Relaxed structures: P6/mmm ScB2(10-11) on Fm-3m TaN(100)

2 cells of ScB2(10-11) on 3 of TaN(100), with [1-210] along [011]; the film is strained by +4.4% and −1.3% in the plane and −0.4% along its normal. The learned potential PET-MAD placed the film on the substrate, for up to three pairs of terminations. DFT then relaxed up to 6 Å on each side of the interface, with the rest of the substrate held and the rest of the film rigid, and the same atoms of each slab alone.

The interface (24 B, 18 N, 12 Sc and 18 Ta atoms), relaxed in r2SCAN+rVV10:
72
Lattice="3.1032 0 0 0 9.3095 0 0 0 38.4" pbc="T T F"
N 2.826 3.003 6.732
N 2.826 6.106 6.732
N 2.826 9.209 6.732
Ta 1.272 1.448 7.093
Ta 1.272 4.551 7.093
Ta 1.272 7.654 7.093
Ta 2.865 3.025 9.018
Ta 2.865 6.128 9.018
Ta 2.865 9.231 9.018
N 1.314 1.476 9.27
N 1.314 4.58 9.27
N 1.314 7.683 9.27
N 2.802 3.011 11.273
N 2.802 6.114 11.273
N 2.802 9.217 11.273
Ta 1.259 1.462 11.485
Ta 1.259 4.565 11.485
Ta 1.259 7.668 11.485
Ta 3.074 0.2 13.45
Ta 3.057 3.325 13.479
Ta 3.079 6.358 13.469
N 1.51 1.761 13.678
N 1.519 7.925 13.687
N 1.513 4.833 13.806
N 2.99 0.099 15.699
N 3.009 6.293 15.75
N 3.041 3.24 15.763
Ta 1.456 1.634 15.879
Ta 1.426 7.823 15.878
Ta 1.476 4.767 16.15
Ta 3.095 0.066 17.931
N 1.525 1.742 17.885
N 1.527 7.881 17.979
Ta 3.064 6.378 18.113
N 1.514 4.663 18.317
Ta 3.077 3.028 18.831
B 3.075 7.359 20.459
B 1.523 2.68 20.571
Sc 1.522 5.291 20.624
Sc 3.071 0.622 20.913
B 1.522 7.879 21.141
B 3.074 3.331 21.158
B 3.075 4.476 22.554
B 1.522 9.047 22.607
Sc 3.075 7.031 22.922
Sc 1.523 2.378 22.95
B 3.074 0.338 23.314
B 1.523 5.002 23.276
B 3.074 1.492 24.73
B 1.523 6.145 24.72
Sc 3.075 4.115 25.055
Sc 1.523 8.742 25.074
B 1.523 2.061 25.431
B 3.074 6.716 25.431
B 1.524 3.22 26.865
B 3.075 7.874 26.865
Sc 3.075 1.165 27.217
Sc 1.524 5.82 27.217
B 3.075 3.786 27.566
B 1.524 8.441 27.566
B 1.523 0.268 29.019
B 3.074 4.923 29.019
Sc 1.523 2.877 29.307
Sc 3.075 7.532 29.307
B 3.075 0.808 29.722
B 1.523 5.463 29.722
B 3.076 2.028 31.201
B 1.525 6.683 31.201
Sc 3.074 4.614 31.528
Sc 1.523 9.268 31.528
B 1.524 2.601 31.641
B 3.076 7.256 31.641

The strained slab of P6/mmm ScB2(10-11) alone (24 B and 12 Sc atoms), relaxed in r2SCAN+rVV10:
36
Lattice="3.1032 0 0 0 9.3095 0 0 0 24" pbc="T T F"
B 1.334 2.31 6.509
B 2.885 6.965 6.509
Sc 2.885 0.294 6.61
Sc 1.334 4.948 6.61
B 2.885 2.879 6.969
B 1.334 7.534 6.969
B 2.885 4.108 8.42
B 1.334 8.763 8.42
Sc 1.334 2.014 8.827
Sc 2.885 6.669 8.827
B 1.334 4.644 9.124
B 2.885 9.299 9.124
B 2.885 1.129 10.574
B 1.333 5.784 10.574
Sc 2.885 3.741 10.906
Sc 1.334 8.396 10.906
B 1.333 1.693 11.283
B 2.885 6.348 11.283
B 1.334 2.851 12.717
B 2.886 7.506 12.717
Sc 2.886 0.797 13.069
Sc 1.334 5.452 13.069
B 2.886 3.417 13.418
B 1.334 8.072 13.418
B 2.885 4.554 14.871
B 1.333 9.209 14.871
Sc 1.334 2.509 15.159
Sc 2.885 7.163 15.159
B 2.885 0.44 15.574
B 1.334 5.095 15.574
B 2.887 1.66 17.053
B 1.335 6.315 17.053
Sc 2.885 4.245 17.38
Sc 1.333 8.9 17.38
B 1.335 2.233 17.493
B 2.887 6.888 17.493
